Relaxed structures from a DFT study of the asymmetric 48.2° grain boundary (5 -7 1)/(-1 -1 1) (Σ15) in L12 Al3Sc

They can include metastable forms and reference structures, such as a clean host or a free molecule. Learned potentials proposed many of the starting structures, and made any amorphous part.

A form of the boundary (204 Al and 68 Sc atoms), relaxed in r2SCAN:
272
Lattice="10.0101 0 -0.0034 5.0051 14.4483 0.0048 2.1254 4.6401 32.8082" pbc="T T T"
Sc 0 0 0
Al 5.005 0 0
Al 2.503 7.224 0
Al 7.508 7.224 0
Al 4.175 4.91 0.458
Al 9.172 4.907 0.478
Al 6.673 12.13 0.467
Sc 11.674 12.134 0.484
Al 5.844 2.603 0.949
Al 10.842 2.597 0.949
Al 13.351 9.831 0.948
Sc 8.346 9.821 0.951
Al 2.494 0.29 1.418
Al 7.51 0.299 1.422
Sc 5.012 7.512 1.392
Al 10.011 7.512 1.442
Al 6.681 5.198 1.879
Sc 11.682 5.19 1.873
Al 9.165 12.421 1.889
Al 14.183 12.432 1.874
Al 3.348 2.891 2.362
Sc 8.349 2.909 2.406
Al 5.847 10.119 2.371
Al 10.831 10.119 2.401
Sc 4.989 0.571 2.831
Al 10.007 0.592 2.835
Al 7.519 7.811 2.846
Al 12.516 7.804 2.822
Al 4.183 5.487 3.285
Al 9.203 5.488 3.331
Sc 6.667 12.724 3.316
Al 11.653 12.72 3.324
Al 5.848 3.167 3.821
Al 10.856 3.193 3.806
Al 8.334 10.411 3.819
Sc 13.343 10.43 3.781
Al 7.495 0.878 4.247
Al 5.006 8.083 4.178
Al 2.492 0.874 4.279
Sc 10.002 8.067 4.316
Al 11.71 5.748 4.671
Sc 6.706 5.769 4.686
Al 9.158 12.975 4.733
Al 14.145 13.037 4.66
Sc 3.355 3.476 5.199
Al 5.792 10.755 5.242
Al 8.389 3.507 5.295
Al 10.821 10.698 5.315
Al 12.53 8.452 5.543
Al 4.989 1.209 5.719
Sc 10.018 1.232 5.692
Al 7.487 8.42 5.662
Al 4.198 6.053 6.051
Sc 11.611 13.278 6.138
Al 6.602 13.33 6.165
Al 9.226 6.077 6.356
Al 5.794 3.801 6.8
Al 10.974 3.886 6.807
Sc 8.211 11.006 6.759
Al 13.24 10.967 6.768
Sc 4.961 8.67 6.913
Al 7.405 1.484 6.993
Al 2.532 1.448 7.058
Al 10.012 8.764 7.107
Al 11.83 6.612 7.178
Al 14.127 13.594 7.258
Al 6.708 6.445 7.357
Al 9.074 13.707 7.388
Sc 8.386 3.942 8.225
Al 3.474 3.778 8.742
Al 5.996 10.923 9.024
Sc 11.017 10.977 9.11
Sc 6.166 13.899 9.139
Al 10.95 2.402 9.171
Al 3.621 6.643 9.202
Al 11.166 13.894 9.167
Al 8.617 6.72 9.289
Al 3.566 9.543 9.251
Al 8.561 9.471 9.315
Al 13.603 15.415 9.298
Sc 5.998 2.313 9.37
Sc 11.055 5.24 9.421
Al 11.08 8.094 9.419
Al 8.52 12.303 9.447
Al 13.585 12.356 9.387
Al 8.625 15.316 9.446
Al 5.9 5.121 9.459
Sc 6.077 8.083 9.537
Al 7.758 2.342 11.633
Sc 2.714 2.368 11.632
Al 10.217 3.76 11.643
Al 10.233 9.561 11.638
Al 12.692 10.99 11.635
Al 10.234 12.43 11.601
Al 5.229 12.461 11.629
Al 15.249 15.323 11.624
Al 5.228 3.754 11.726
Al 2.737 5.222 11.69
Sc 7.741 5.2 11.673
Al 10.233 6.664 11.715
Al 7.75 8.078 11.736
Sc 12.757 8.096 11.698
Al 5.202 9.584 11.691
Sc 7.694 10.961 11.734
Al 7.702 13.884 11.656
Sc 12.721 13.905 11.671
Al 10.236 15.339 11.69
Al 5.223 6.637 11.75
Al 4.38 2.323 14.045
Sc 9.4 2.327 14.024
Al 1.881 3.777 14.031
Al 6.897 3.768 14.039
Sc 9.4 8.112 14.044
Al 11.902 9.548 14.039
Sc 4.385 11.007 14.016
Al 9.406 10.997 14.027
Al 6.89 12.446 14.038
Al 11.899 12.446 14.023
Sc 9.398 13.879 14.011
Al 14.416 13.891 14.009
Al 6.895 15.334 14.015
Al 11.903 15.34 14.031
Sc 4.385 5.212 14.07
Al 9.394 5.213 14.056
Al 6.903 6.648 14.073
Al 11.898 6.657 14.056
Al 4.389 8.109 14.071
Al 6.889 9.549 14.068
Sc 6.062 2.327 16.403
Al 11.067 2.327 16.4
Al 3.554 3.766 16.415
Al 8.565 3.772 16.41
Al 6.066 5.213 16.418
Sc 11.066 5.213 16.424
Al 3.557 6.657 16.425
Al 8.561 6.655 16.413
Sc 6.058 8.104 16.426
Al 11.07 8.103 16.409
Al 8.565 9.552 16.403
Al 13.57 9.552 16.4
Al 6.059 11 16.397
Sc 11.072 10.999 16.381
Al 8.568 12.448 16.394
Al 13.573 12.446 16.382
Sc 6.064 13.891 16.383
Al 11.064 13.89 16.389
Al 8.564 15.331 16.397
Al 13.576 15.337 16.392
Al 10.24 9.554 18.739
Al 12.741 10.994 18.736
Al 10.227 12.455 18.734
Sc 12.745 13.891 18.737
Al 5.226 3.764 18.776
Al 10.234 3.769 18.791
Al 2.713 5.212 18.798
Sc 7.731 5.224 18.796
Al 5.23 6.657 18.784
Al 10.24 6.658 18.769
Al 7.724 8.106 18.779
Sc 12.745 8.096 18.79
Al 5.227 9.555 18.768
Sc 7.729 10.991 18.763
Al 5.232 12.446 18.751
Al 7.736 13.89 18.751
Al 10.233 15.335 18.768
Al 15.249 15.326 18.775
Sc 7.729 16.776 18.783
Al 12.749 16.781 18.761
Al 6.894 3.764 21.117
Sc 4.409 5.198 21.136
Sc 9.435 8.142 21.073
Al 11.928 9.519 21.116
Sc 4.373 11.007 21.108
Al 9.38 11.025 21.071
Al 6.897 12.44 21.091
Al 11.907 12.466 21.057
Sc 9.389 13.903 21.134
Al 14.392 13.881 21.116
Al 11.902 15.35 21.081
Al 1.881 3.781 21.183
Al 9.428 5.219 21.15
Al 11.901 6.643 21.178
Al 6.896 6.673 21.206
Al 4.438 8.113 21.172
Al 6.897 9.543 21.169
Al 6.913 15.344 21.163
Sc 14.415 16.736 21.175
Al 9.371 16.761 21.174
Sc 11.053 11.02 23.27
Al 11.229 13.982 23.348
Al 8.505 3.787 23.361
Al 3.545 6.747 23.42
Al 8.61 6.8 23.359
Al 6.05 11.009 23.388
Sc 6.074 13.864 23.386
Sc 11.131 16.79 23.437
Al 3.527 3.688 23.509
Al 8.569 9.632 23.492
Al 8.513 12.383 23.517
Al 5.964 5.209 23.64
Al 13.563 9.561 23.555
Al 13.508 12.46 23.604
Al 6.18 16.701 23.636
Sc 10.963 5.204 23.668
Sc 6.112 8.126 23.697
Al 11.133 8.18 23.783
Al 13.655 15.325 24.065
Sc 8.744 15.162 24.582
Al 8.056 5.396 25.419
Al 10.421 12.658 25.449
Al 3.003 5.51 25.549
Al 5.299 12.492 25.629
Al 7.117 10.339 25.7
Al 14.598 17.655 25.749
Al 9.725 17.619 25.813
Sc 12.168 10.433 25.894
Al 3.89 8.136 26.039
Sc 8.918 8.097 26.047
Al 6.155 15.217 26
Al 11.336 15.302 26.007
Al 7.904 13.026 26.451
Al 10.528 5.773 26.642
Sc 5.519 5.825 26.669
Al 12.932 13.05 26.755
Al 9.643 10.683 27.145
Sc 7.112 17.871 27.115
Al 12.14 17.894 27.087
Al 4.599 10.651 27.263
Al 6.309 8.405 27.491
Al 8.741 15.596 27.512
Al 11.337 8.348 27.565
Sc 13.775 15.627 27.608
Al 2.985 6.066 28.146
Al 7.972 6.129 28.074
Sc 10.424 13.334 28.12
Al 5.419 13.356 28.135
Sc 7.127 11.036 28.491
Al 14.638 18.229 28.528
Al 12.124 11.021 28.628
Al 9.634 18.225 28.559
Sc 3.787 8.673 29.025
Al 8.796 8.692 28.988
Al 6.274 15.911 29.001
Al 11.281 15.936 28.986
Al 5.477 6.383 29.483
Sc 10.463 6.379 29.49
Al 7.927 13.615 29.475
Al 12.947 13.616 29.522
Al 4.613 11.299 29.985
Al 9.61 11.293 29.961
Al 7.122 18.511 29.972
Sc 12.141 18.533 29.975
Al 6.299 8.985 30.405
Al 11.282 8.984 30.436
Sc 8.78 16.194 30.401
Al 13.782 16.212 30.445
Al 2.946 6.671 30.933
Al 7.964 6.682 30.917
Sc 5.448 13.914 30.934
Al 10.449 13.905 30.927
Al 7.119 11.591 31.364
Sc 12.117 11.591 31.415
Al 9.62 18.804 31.384
Al 14.636 18.813 31.389
Al 3.779 9.272 31.859
Sc 8.783 9.282 31.855
Al 6.287 16.506 31.858
Al 11.285 16.5 31.858
Sc 5.456 6.969 32.323
Al 10.456 6.973 32.339
Al 7.957 14.196 32.329
Al 12.955 14.193 32.349

A form of the boundary (201 Al and 67 Sc atoms), relaxed in r2SCAN:
268
Lattice="10.0101 0 0.001 5.0051 14.4483 -0.0003 -3.0701 4.5958 32.3099" pbc="T T T"
Al 0 0 0
Al 5.005 0 0
Al 2.503 7.224 0
Sc 7.508 7.224 0
Al 11.7 12.145 0.445
Sc 4.155 4.906 0.47
Al 9.176 4.913 0.495
Al 6.672 12.142 0.468
Al 3.343 9.841 0.94
Al 8.348 9.829 0.909
Sc 0.823 2.591 0.976
Al 5.829 2.599 0.953
Al 2.501 0.285 1.437
Sc 7.524 0.306 1.412
Al 4.997 7.508 1.403
Al 10.011 7.508 1.424
Al 1.655 5.194 1.924
Al 6.663 5.207 1.894
Al 4.197 12.435 1.905
Sc 9.192 12.43 1.867
Sc 5.854 10.102 2.324
Al 3.316 2.889 2.378
Al 8.349 2.901 2.384
Al 10.865 10.121 2.372
Sc 2.494 7.801 2.834
Al 7.508 7.79 2.804
Al 0.013 0.568 2.895
Al 5.018 0.583 2.851
Al 11.743 12.686 3.247
Al 4.129 5.479 3.292
Al 6.683 12.703 3.332
Sc 9.158 5.489 3.355
Al 8.365 10.382 3.697
Sc 5.819 3.202 3.758
Al 3.375 10.414 3.753
Al 0.829 3.195 3.867
Al 4.988 8.062 4.205
Sc 2.51 0.886 4.291
Al 7.584 0.943 4.256
Al 10.008 8.101 4.276
Al 6.651 5.775 4.695
Al 9.192 13.039 4.704
Al 1.615 5.791 4.813
Sc 4.208 13.002 4.908
Al 5.79 10.632 5.113
Sc 10.957 10.734 5.249
Al 8.341 3.449 5.289
Al 3.275 3.478 5.257
Sc 7.416 8.326 5.608
Al 0.051 1.218 5.749
Al 5.01 1.241 5.672
Al 2.536 8.331 5.657
Al 11.579 13.491 5.753
Sc 4.174 6.066 6.074
Al 9.116 6.072 6.227
Al 6.815 13.262 6.198
Al 8.303 10.951 6.264
Al 5.829 3.86 6.553
Sc 0.759 3.818 6.902
Al 10.04 8.579 6.993
Sc 7.58 1.297 7.2
Al 2.502 1.352 7.381
Al 4.933 8.446 7.357
Al 6.588 6.346 7.73
Al 1.716 6.542 7.671
Al 12.619 12.502 7.848
Sc 9.8 13.779 7.813
Al 2.588 9.752 7.864
Sc 5.252 11.146 7.864
Al 4.889 14.027 7.889
Al 8.007 4.044 8.026
Al 3.338 4.089 7.984
Al 10.184 10.967 8.146
Al 5.019 2.099 8.24
Al 7.686 9.315 8.214
Al 7.738 12.114 8.396
Sc 9.179 6.618 9.117
Al 4.269 6.557 9.651
Al 1.814 2.326 9.988
Al 1.71 8.076 10.042
Al 4.255 9.517 10.117
Al 11.863 13.933 10.096
Al 4.308 15.372 10.126
Al 9.437 3.688 10.175
Sc 1.855 5.169 10.223
Al 6.749 5.21 10.237
Sc 6.799 13.878 10.237
Sc 6.833 2.319 10.338
Al 4.383 3.776 10.341
Al 9.318 9.456 10.292
Al 4.299 12.458 10.252
Sc 6.645 8.043 10.359
Al 6.705 10.91 10.408
Sc 11.857 11.015 10.351
Al 9.37 12.453 10.401
Al 9.314 15.251 10.365
Al 0.952 6.652 12.485
Sc 3.476 8.051 12.495
Sc 3.446 2.304 12.62
Al 8.489 2.309 12.6
Al 0.973 3.759 12.575
Al 3.457 5.188 12.603
Sc 8.487 5.193 12.557
Al 5.964 6.598 12.63
Al 8.476 8.054 12.573
Al 10.997 9.524 12.622
Al 3.483 10.958 12.635
Al 5.959 12.433 12.644
Sc 3.452 13.866 12.596
Al 5.956 15.312 12.569
Al 10.975 15.298 12.628
Al 5.99 3.732 12.656
Al 5.95 9.497 12.665
Sc 8.474 10.961 12.674
Al 10.989 12.413 12.677
Al 8.435 13.862 12.664
Sc 0.137 2.301 14.945
Al 0.135 5.188 14.936
Al 2.625 6.635 14.923
Sc 10.139 8.066 14.928
Al 5.144 2.294 14.988
Al 7.648 3.743 14.977
Al 2.628 3.751 14.957
Sc 5.133 5.183 14.971
Al 7.64 6.623 14.953
Al 5.116 8.07 14.962
Al 2.635 9.522 14.962
Al 7.646 9.512 14.988
Sc 5.148 10.969 14.99
Al 10.158 10.96 15.01
Al 2.645 12.414 15.002
Al 7.645 12.408 15.01
Al 5.135 13.863 14.98
Sc 10.143 13.857 14.999
Al 7.637 15.306 14.981
Al 12.651 15.3 14.995
Al -0.703 3.743 17.315
Al 4.312 3.736 17.329
Sc 1.805 5.186 17.312
Al 6.813 5.179 17.33
Al 4.303 6.634 17.3
Al 9.303 6.628 17.309
Al 1.791 8.082 17.3
Sc 6.8 8.074 17.32
Al 4.302 9.531 17.323
Al 9.313 9.52 17.348
Al 6.833 10.972 17.348
Sc 6.816 13.859 17.34
Al 4.301 15.3 17.333
Al 6.805 16.748 17.323
Sc 1.809 10.976 17.383
Al 4.308 12.419 17.357
Al 9.323 12.407 17.388
Al 11.814 13.855 17.374
Al 9.32 15.291 17.353
Sc 11.811 16.741 17.366
Al 3.513 5.181 19.646
Al 0.959 6.629 19.634
Sc 3.475 8.081 19.636
Al 5.999 9.545 19.646
Al 0.973 3.744 19.682
Al 5.993 3.73 19.742
Sc 8.496 5.176 19.715
Al 5.989 6.609 19.666
Al 8.465 8.085 19.675
Al 0.951 9.518 19.688
Al 3.472 10.989 19.738
Al 5.985 12.444 19.681
Al 8.491 13.855 19.707
Al 5.958 15.311 19.654
Al 10.975 15.284 19.735
Al 3.46 16.733 19.711
Sc 8.502 16.738 19.691
Sc 8.473 10.992 19.816
Al 10.996 12.39 19.826
Sc 3.461 13.85 19.754
Al 2.634 3.791 21.946
Al 2.578 6.589 21.909
Al 5.243 8.132 21.902
Sc 0.091 8.027 21.959
Al 2.63 9.586 22.019
Sc 5.303 11 21.951
Al 7.565 15.266 21.97
Sc 5.115 16.723 21.972
Sc 5.149 5.164 22.073
Al 7.649 6.584 22.059
Al 5.199 13.832 22.074
Sc 10.093 13.874 22.088
Al 2.512 15.355 22.135
Al 7.641 3.671 22.184
Al 0.085 5.109 22.215
Al 7.693 9.525 22.194
Al 10.238 10.967 22.268
Al 10.134 16.716 22.322
Al 7.679 12.486 22.659
Sc 2.77 12.424 23.193
Al 4.211 6.928 23.914
Al 4.262 9.728 24.096
Al 6.929 16.943 24.07
Al 1.765 8.075 24.164
Al 3.942 14.999 24.285
Al 8.61 14.953 24.327
Al 7.059 5.015 24.422
Sc 6.696 7.896 24.447
Al 9.36 9.29 24.446
Sc 2.148 5.264 24.498
Al -0.671 6.54 24.462
Al 10.232 12.5 24.639
Al 5.36 12.697 24.581
Al 9.446 17.69 24.93
Al 7.016 10.596 24.954
Sc 4.369 17.745 25.11
Al 1.909 10.463 25.317
Sc 11.19 15.224 25.409
Al 6.12 15.182 25.757
Al 3.646 8.091 26.046
Al 5.134 5.78 26.112
Al 2.832 12.97 26.083
Sc 7.774 12.977 26.236
Al 0.369 5.552 26.557
Al 6.939 17.801 26.639
Al 11.898 17.824 26.562
Sc 4.532 10.716 26.703
Al 9.413 10.711 26.653
Al 3.607 15.593 27.021
Sc 0.992 8.308 27.061
Al 8.674 15.564 27.054
Al 6.158 8.41 27.198
Sc 7.74 6.04 27.402
Al 10.333 13.251 27.497
Al 2.757 6.003 27.607
Al 5.297 13.267 27.615
Al 1.94 10.942 28.034
Sc 9.439 18.156 28.019
Al 6.961 10.98 28.106
Al 4.365 18.099 28.055
Al 11.12 15.847 28.444
Al 8.573 8.628 28.557
Al 3.584 8.66 28.613
Sc 6.13 15.841 28.553
Al 5.265 6.339 28.978
Sc 2.79 13.553 28.955
Al 7.819 13.563 29.018
Al 0.206 6.357 29.063
Al 11.935 18.474 29.416
Sc 9.454 11.242 29.476
Al 4.441 11.252 29.506
Al 6.93 18.459 29.46
Al 1.084 8.922 29.938
Al 3.6 16.141 29.927
Al 8.633 16.153 29.932
Sc 6.094 8.94 29.986
Sc 2.757 6.613 30.443
Al 7.751 6.607 30.406
Al 5.286 13.835 30.417
Al 10.293 13.849 30.387
Al 1.937 11.534 30.886
Al 6.951 11.534 30.908
Sc 4.424 18.737 30.898
Al 9.448 18.757 30.873
Sc 11.125 16.451 31.335
Al 3.601 9.213 31.401
Al 8.605 9.201 31.37
Al 6.12 16.443 31.357
Al 5.276 6.901 31.842
Al 2.772 14.13 31.816
Sc 7.794 14.136 31.84
Al 0.248 6.897 31.865

A form of the boundary (192 Al and 64 Sc atoms), relaxed in r2SCAN:
256
Lattice="10.0101 0 -0.002 5.0051 14.4483 0.0019 -3.2881 -6.5613 30.8843" pbc="T T T"
Sc 5.839 6.069 0.228
Al 10.852 6.07 0.229
Al 8.335 13.289 0.242
Al 13.352 13.289 0.23
Sc 2.505 3.762 0.735
Al 7.524 3.77 0.698
Al 4.992 10.973 0.717
Al 10.011 10.972 0.707
Sc 9.185 1.448 1.17
Al 4.164 1.454 1.206
Al 6.663 8.66 1.199
Al 11.683 8.667 1.187
Sc 10.846 13.573 1.621
Al 3.34 6.365 1.661
Al 8.343 6.368 1.65
Al 5.83 13.576 1.668
Al 10.025 4.047 2.134
Al 5.001 4.064 2.126
Sc 7.496 11.252 2.118
Al 12.51 11.261 2.116
Al 6.665 1.741 2.533
Al 1.667 1.737 2.632
Sc 4.162 8.967 2.646
Al 9.184 8.964 2.612
Al 3.334 -0.573 3.05
Al 8.343 -0.569 3.074
Sc 10.833 6.647 3.077
Al 5.835 6.671 3.093
Sc 7.543 4.357 3.491
Al 10.002 11.557 3.532
Al 2.502 4.366 3.61
Al 5.012 11.546 3.559
Al 9.18 2.019 4.018
Sc 4.147 2.065 4.09
Al 6.653 9.23 4.082
Al 11.681 9.225 4.086
Al 5.834 -0.301 4.407
Sc 0.816 -0.335 4.54
Al 3.333 6.919 4.526
Al 8.311 6.976 4.499
Al 5.01 4.71 4.848
Al 7.506 11.787 4.901
Sc 12.529 11.832 4.918
Al 10.034 4.616 5.012
Al 6.751 2.235 5.204
Al 1.531 2.372 5.462
Al 4.223 9.582 5.53
Sc 9.166 9.551 5.463
Al 3.363 -0.057 5.74
Al 8.336 0.003 5.889
Al 10.803 7.231 5.964
Sc 5.794 7.225 6.088
Al 7.573 5.048 6.29
Al 10.004 12.175 6.301
Sc 2.648 4.865 6.594
Al 4.988 12.13 6.641
Sc 8.847 2.618 7.016
Al 6.72 9.907 7.041
Al 11.581 9.912 7
Sc 5.8 0.444 7.144
Al 3.148 7.674 7.129
Al 5.654 3.556 7.215
Al 0.863 0.475 7.326
Al 3.438 2.104 7.268
Al 8.375 7.495 7.336
Al 7.56 12.601 7.406
Al 9.939 5.259 7.65
Al 12.458 12.517 7.596
Sc 4.085 9.961 8.494
Al 9.115 9.806 9.045
Sc 6.782 5.377 9.274
Al 4.162 3.945 9.419
Al 4.204 6.84 9.36
Sc 11.563 8.221 9.429
Al 6.565 8.345 9.351
Al 4.275 -1.826 9.492
Al 9.207 0.974 9.521
Al 6.699 2.409 9.481
Sc 1.633 2.483 9.477
Al -0.732 -1.747 9.574
Al 4.244 1.029 9.579
Al 1.728 5.352 9.562
Al 11.572 11.085 9.646
Sc 6.705 11.23 9.631
Al 1.709 -0.385 9.676
Al 9.173 3.86 9.693
Al 9.223 6.748 9.72
Sc 6.731 -0.418 9.804
Al 3.397 8.297 11.713
Al 5.862 3.95 11.824
Al 5.874 6.82 11.787
Sc 8.337 8.325 11.827
Al 5.833 9.718 11.813
Al 0.87 1.065 11.918
Al 3.362 2.507 11.865
Al 10.876 3.934 11.88
Sc 3.373 5.403 11.871
Al 8.323 5.377 11.889
Al 10.882 6.853 11.89
Al 10.875 9.696 11.886
Al 8.38 11.179 11.901
Sc 13.38 11.165 11.898
Al 5.865 -1.867 11.99
Al 0.866 -1.83 11.96
Sc 3.39 -0.394 11.959
Al 8.395 -0.413 11.999
Al 5.857 1.072 11.976
Sc 8.35 2.463 11.974
Al 2.528 3.951 14.249
Al 5.038 5.393 14.218
Sc 10.031 5.384 14.233
Al 2.531 6.839 14.212
Al 7.522 6.835 14.213
Sc 5.021 8.277 14.167
Al 10.007 8.272 14.229
Al 7.516 9.729 14.221
Al 12.534 9.718 14.22
Al 2.533 -1.831 14.289
Al 7.532 -1.839 14.309
Sc 0.033 -0.378 14.302
Al 5.029 -0.386 14.332
Al 2.531 1.067 14.29
Al 7.526 1.055 14.33
Sc 5.021 2.513 14.259
Al 10.029 2.503 14.294
Al 7.522 3.943 14.274
Al 5.017 11.168 14.266
Sc 10.025 11.158 14.269
Sc 1.702 -3.271 16.615
Al 6.71 -3.281 16.618
Al 4.205 3.944 16.611
Al 9.199 3.936 16.635
Al 1.698 5.384 16.59
Sc 6.706 5.374 16.625
Al 4.202 6.832 16.554
Al 9.197 6.82 16.594
Al 6.698 8.273 16.552
Sc 11.694 8.265 16.583
Al 4.195 9.726 16.575
Al 9.194 9.718 16.595
Al -0.807 -1.831 16.664
Al 4.211 -1.842 16.663
Al 1.72 -0.385 16.655
Sc 6.706 -0.39 16.718
Al 9.196 1.048 16.672
Al 4.206 1.052 16.671
Sc 1.696 2.503 16.652
Al 6.689 2.494 16.666
Sc 3.377 5.425 18.91
Al 5.87 6.815 18.909
Al 3.332 8.3 18.885
Sc 8.337 8.281 18.926
Al 10.861 9.717 18.924
Al 5.863 9.754 18.895
Sc -1.653 -3.278 18.986
Al 3.347 -3.292 18.984
Al 0.852 -1.809 18.998
Al 0.846 1.034 18.994
Al 3.404 2.51 18.996
Sc 8.354 2.484 19.013
Al 0.851 3.953 19.004
Al 8.365 5.38 19.019
Al 10.857 6.822 18.966
Al 5.894 -1.831 19.071
Sc 3.39 -0.438 19.057
Al 5.853 1.067 19.097
Al 5.865 3.937 19.061
Al 8.33 -0.41 19.171
Sc 4.996 8.305 21.08
Al 0.155 -3.198 21.239
Al 2.504 1.139 21.164
Al 2.554 4.027 21.192
Al 10.018 8.272 21.208
Sc 5.022 -3.343 21.253
Al 9.999 2.535 21.323
Al 7.483 6.858 21.305
Al 12.459 9.634 21.31
Sc 10.094 5.404 21.407
Al 5.028 5.478 21.403
Al 2.521 6.913 21.363
Al 7.452 9.713 21.393
Al 5.162 -0.458 21.533
Sc 0.164 -0.334 21.455
Al 7.523 1.047 21.524
Al 7.565 3.942 21.465
Sc 4.945 2.51 21.61
Al 2.613 -1.919 21.839
Sc 7.642 -2.074 22.39
Al 1.788 2.628 23.235
Al -0.731 -4.63 23.288
Al 4.167 -4.714 23.478
Al 3.352 0.392 23.549
Al 8.289 5.783 23.616
Al 10.864 7.412 23.559
Al 6.073 4.331 23.669
Sc 5.927 7.443 23.74
Al 5.007 -2.02 23.843
Al 8.579 0.214 23.756
Al 0.146 -2.025 23.884
Sc 2.88 5.27 23.869
Al 6.74 -4.243 24.244
Sc 9.079 3.022 24.29
Al 1.724 -4.288 24.583
Al 4.154 2.839 24.594
Sc 5.933 0.662 24.796
Al 0.924 0.656 24.921
Al 3.391 7.884 24.995
Al 8.364 7.944 25.144
Sc 2.561 -1.664 25.421
Al 7.504 -1.695 25.354
Al 10.196 5.515 25.422
Al 4.976 5.652 25.68
Al 1.693 3.271 25.873
Sc -0.802 -3.945 25.966
Al 4.221 -3.9 25.984
Al 6.717 3.177 26.036
Sc 10.911 8.222 26.344
Al 3.416 0.911 26.385
Al 8.394 0.968 26.358
Al 5.893 8.188 26.477
Al 0.046 -1.338 26.798
Al 5.074 -1.343 26.802
Sc 7.58 5.822 26.794
Al 2.547 5.868 26.866
Al 6.715 -3.659 27.325
Al 9.225 3.521 27.274
Al 1.725 -3.67 27.352
Sc 4.184 3.53 27.393
Sc 0.894 1.24 27.807
Al 5.893 1.216 27.791
Al 3.384 8.456 27.81
Al 8.394 8.46 27.835
Sc 7.565 -1.08 28.238
Al 2.543 -1.077 28.272
Al 10.06 6.15 28.252
Al 5.062 6.146 28.351
Al -0.783 -3.374 28.768
Sc 4.231 -3.365 28.767
Al 1.702 3.84 28.75
Al 6.726 3.823 28.759
Al 5.897 -5.689 29.217
Al 3.384 1.519 29.234
Al 8.387 1.522 29.223
Sc 0.881 -5.686 29.263
Al 0.045 -0.78 29.697
Al 5.064 -0.773 29.685
Sc 2.542 6.439 29.714
Al 7.563 6.433 29.678
Sc 9.222 4.125 30.149
Al 1.716 -3.085 30.177
Al 6.735 -3.086 30.167
Al 4.203 4.117 30.186
Al 3.392 -5.402 30.642
Al -1.625 -5.402 30.655
Al 0.875 1.817 30.655
Sc 5.888 1.818 30.656
